Relaxed structures: P63/mmc TiSe(10-10) on Pm-3m K3AuO(110)

5 cells of TiSe(10-10) on 3 of K3AuO(110), with [1-21-3] along [1-10]; the film is strained by +2.1% and −3.1% in the plane and +1.0% along its normal. The learned potential PET-MAD placed the film on the substrate, for up to three pairs of terminations. DFT then relaxed up to 6 Å on each side of the interface, with the rest of the substrate held and the rest of the film rigid, and the same atoms of each slab alone.

The interface (18 Au, 54 K, 18 O, 40 Se and 40 Ti atoms), relaxed in r2SCAN+rVV10:
170
Lattice="0 7.3334 0 -15.5564 0 0 0 0 48" pbc="T T F"
K -12.969 2.063 6.761
K -7.783 2.063 6.761
K -2.598 2.063 6.761
K -15.554 6.961 8.126
K -10.369 6.961 8.126
K -5.183 6.961 8.126
O -12.966 0.08 8.155
O -7.781 0.08 8.155
O -2.595 0.08 8.155
Au -10.375 3.418 8.4
Au -5.19 3.418 8.4
Au -0.004 3.418 8.4
K -12.967 5.343 9.816
K -7.781 5.343 9.816
K -2.596 5.343 9.816
K -12.964 1.646 10.205
K -7.779 1.646 10.205
K -2.593 1.646 10.205
Au -10.371 0 11.831
Au -5.186 0 11.831
Au 0 0 11.831
O -12.964 3.667 11.831
K -10.371 3.667 11.831
O -7.778 3.667 11.831
K -5.186 3.667 11.831
O -2.593 3.667 11.831
K 0 3.667 11.831
K -12.964 1.833 13.665
K -7.778 1.833 13.665
K -2.593 1.833 13.665
K -12.964 5.5 13.665
K -7.778 5.5 13.665
K -2.593 5.5 13.665
O -12.964 0 15.498
K -10.371 0 15.498
O -7.778 0 15.498
K -5.186 0 15.498
O -2.593 0 15.498
K 0 0 15.498
Au -10.371 3.667 15.498
Au -5.186 3.667 15.498
Au 0 3.667 15.498
K -12.964 1.833 17.331
K -7.778 1.833 17.331
K -2.593 1.833 17.331
K -12.964 5.5 17.331
K -7.778 5.5 17.331
K -2.593 5.5 17.331
Au -10.371 0 19.165
Au -5.186 0 19.165
Au 0 0 19.165
O -12.964 3.667 19.165
K -10.371 3.667 19.165
O -7.778 3.667 19.165
K -5.186 3.667 19.165
O -2.593 3.667 19.165
K 0 3.667 19.165
K -12.964 1.833 20.998
K -7.778 1.833 20.998
K -2.593 1.833 20.998
K -12.964 5.5 20.998
K -7.778 5.5 20.998
K -2.593 5.5 20.998
Au -10.363 3.625 22.675
Au -5.183 3.619 22.699
Au -0.009 3.606 22.678
K -10.368 0.044 22.808
O -7.768 0.018 22.801
K -5.173 0.032 22.848
O -2.592 0.002 22.825
O -12.961 7.316 22.821
K -0.003 0.039 22.854
K -12.998 5.193 24.379
K -7.762 5.307 24.421
K -2.575 5.272 24.486
K -7.75 1.718 24.842
K -12.958 1.624 24.898
K -2.587 1.637 24.943
Au -10.277 7.194 26.108
Au -0.047 7.044 26.185
Au -5.177 7.072 26.216
O -12.948 3.696 26.437
O -7.777 3.786 26.414
O -2.574 3.718 26.488
K -5.205 3.205 26.939
K -15.535 3.207 26.953
K -10.34 3.268 26.976
K -12.844 5.892 27.574
K -7.808 5.824 27.798
K -2.657 5.687 27.95
Se -1.574 0.749 30.107
Se -10.76 5.292 30.121
Se -4.586 2.333 30.224
Se -7.909 3.543 30.194
Se -14.03 6.622 30.372
Ti -3.855 0.177 31.417
Ti -14.984 1.424 31.448
Ti -6.719 1.591 31.414
Ti -5.809 4.351 31.405
Ti -12.878 4.492 31.403
Ti -2.095 2.799 31.514
Ti -10.286 3.161 31.471
Ti -8.463 5.722 31.461
Ti -1.016 6.094 31.595
Ti -11.69 7.214 31.554
Se -9.282 0.803 32.133
Se -12.523 2.158 32.147
Se -15.43 3.852 32.116
Se -3.262 5.061 32.106
Se -6.188 6.65 32.175
Se -15.543 0.053 33.419
Se -3.12 1.504 33.366
Se -6.243 2.961 33.413
Se -9.337 4.432 33.373
Se -12.461 5.862 33.434
Ti -0.792 2.336 34.051
Ti -11.642 3.616 34.121
Ti -2.317 6.551 34.095
Ti -5.461 0.741 34.193
Ti -7.01 5.207 34.159
Ti -10.131 6.685 34.187
Ti -13.166 0.765 34.259
Ti -8.601 2.213 34.308
Ti -3.871 3.707 34.32
Ti -14.851 5.166 34.333
Se -7.784 0.028 35.28
Se -10.891 1.493 35.303
Se -14.001 2.962 35.263
Se -1.577 4.426 35.3
Se -4.678 5.903 35.269
Se -1.562 0.766 36.32
Se -4.673 2.233 36.32
Se -7.784 3.699 36.32
Se -10.896 5.166 36.32
Se -14.007 6.633 36.32
Ti -3.871 0.071 37.347
Ti -14.815 1.458 37.347
Ti -6.982 1.538 37.347
Ti -2.37 2.924 37.347
Ti -10.093 3.005 37.347
Ti -5.481 4.391 37.347
Ti -13.204 4.471 37.347
Ti -8.592 5.858 37.347
Ti -0.759 5.938 37.347
Ti -11.704 7.324 37.347
Se -9.341 0.765 38.151
Se -12.453 2.232 38.151
Se -0.007 3.699 38.151
Se -3.119 5.165 38.151
Se -6.23 6.632 38.151
Se -0.008 0.034 39.473
Se -3.12 1.501 39.473
Se -6.231 2.968 39.473
Se -9.342 4.434 39.473
Se -12.454 5.901 39.473
Ti -5.549 0.584 40.09
Ti -13.142 0.949 40.093
Ti -8.66 2.051 40.09
Ti -0.697 2.416 40.093
Ti -11.772 3.518 40.09
Ti -3.808 3.883 40.093
Ti -14.883 4.984 40.09
Ti -6.92 5.349 40.093
Ti -2.438 6.451 40.09
Ti -10.031 6.816 40.093
Se -7.788 0.035 41.397
Se -10.899 1.502 41.397
Se -14.01 2.968 41.397
Se -1.565 4.435 41.397
Se -4.676 5.902 41.397

The strained slab of P63/mmc TiSe(10-10) alone (40 Se and 40 Ti atoms), relaxed in r2SCAN+rVV10:
80
Lattice="0 7.3334 0 -15.5564 0 0 0 0 25.6" pbc="T T F"
Se -1.554 0.763 7.237
Se -4.67 2.225 7.237
Se -7.779 3.694 7.234
Se -10.889 5.161 7.238
Se -14.004 6.624 7.235
Ti -3.83 0.157 8.491
Ti -14.826 1.36 8.495
Ti -6.954 1.625 8.492
Ti -2.394 2.83 8.492
Ti -10.055 3.091 8.489
Ti -5.5 4.295 8.492
Ti -13.169 4.558 8.492
Ti -8.607 5.761 8.495
Ti -0.73 6.024 8.49
Ti -11.731 7.23 8.49
Se -9.338 0.757 9.128
Se -12.443 2.229 9.129
Se -0.001 3.692 9.128
Se -3.113 5.16 9.128
Se -6.22 6.628 9.129
Se 0 0.022 10.402
Se -3.109 1.491 10.404
Se -6.222 2.957 10.402
Se -9.333 4.423 10.403
Se -12.443 5.891 10.403
Ti -5.451 0.721 11.202
Ti -13.217 0.797 11.193
Ti -8.563 2.185 11.196
Ti -0.765 2.261 11.199
Ti -11.674 3.654 11.201
Ti -3.881 3.729 11.195
Ti -14.784 5.119 11.2
Ti -6.992 5.196 11.195
Ti -2.341 6.586 11.198
Ti -10.099 6.661 11.2
Se -7.777 0.024 12.266
Se -10.889 1.49 12.265
Se -13.999 2.958 12.266
Se -1.555 4.424 12.265
Se -4.666 5.891 12.265
Se -1.552 0.758 13.3
Se -4.663 2.225 13.3
Se -7.774 3.691 13.3
Se -10.886 5.158 13.3
Se -13.997 6.625 13.3
Ti -3.861 0.063 14.327
Ti -14.805 1.45 14.328
Ti -6.972 1.53 14.327
Ti -2.36 2.916 14.328
Ti -10.083 2.997 14.327
Ti -5.471 4.383 14.328
Ti -13.195 4.463 14.327
Ti -8.583 5.85 14.328
Ti -0.75 5.93 14.327
Ti -11.694 7.316 14.328
Se -9.332 0.757 15.131
Se -12.443 2.224 15.131
Se -15.554 3.691 15.131
Se -3.109 5.157 15.131
Se -6.22 6.624 15.131
Se 0.001 0.026 16.454
Se -3.11 1.493 16.454
Se -6.221 2.96 16.454
Se -9.332 4.426 16.454
Se -12.444 5.893 16.454
Ti -5.539 0.576 17.07
Ti -13.132 0.941 17.073
Ti -8.65 2.043 17.07
Ti -0.687 2.408 17.073
Ti -11.762 3.51 17.07
Ti -3.798 3.875 17.073
Ti -14.873 4.976 17.07
Ti -6.91 5.341 17.073
Ti -2.428 6.443 17.07
Ti -10.021 6.808 17.073
Se -7.778 0.027 18.377
Se -10.889 1.494 18.377
Se -14 2.96 18.377
Se -1.555 4.427 18.377
Se -4.667 5.894 18.377
